Relaxed surfaces of Y3Ni2B2N3 (I4/mmm)

Miller indices refer to the conventional cell with roughly a = 3.5 Å, c = 19.6 Å. A slab's termination, or an adsorbate's site, needn't be the most stable one. Unless it was free, the lattice is the bulk crystal's, which may come from another functional.

A (001) slab (4 B, 6 N, 4 Ni and 6 Y atoms), relaxed in r2SCAN with the first 9 atoms held:
20
Lattice="3.4608 0 0 0 3.4608 0 0 0 33.0346" pbc="T T F"
Ni 1.73 0 12.67
Ni 0 1.73 12.67
B 1.73 1.73 13.885
Y 0 0 15.207
N 1.73 1.73 15.346
N 0 0 17.689
Y 1.73 1.73 17.689
N 1.73 1.73 20.033
Y 0 0 20.171
Y 0 0 7.71
N 1.73 1.73 7.776
N 0 0 9.987
Y 1.73 1.73 10.15
B 0 0 11.457
B 1.73 1.73 21.493
Ni 1.73 0 22.709
Ni 0 1.73 22.709
B 0 0 23.93
Y 1.73 1.73 25.163
N 0 0 25.395
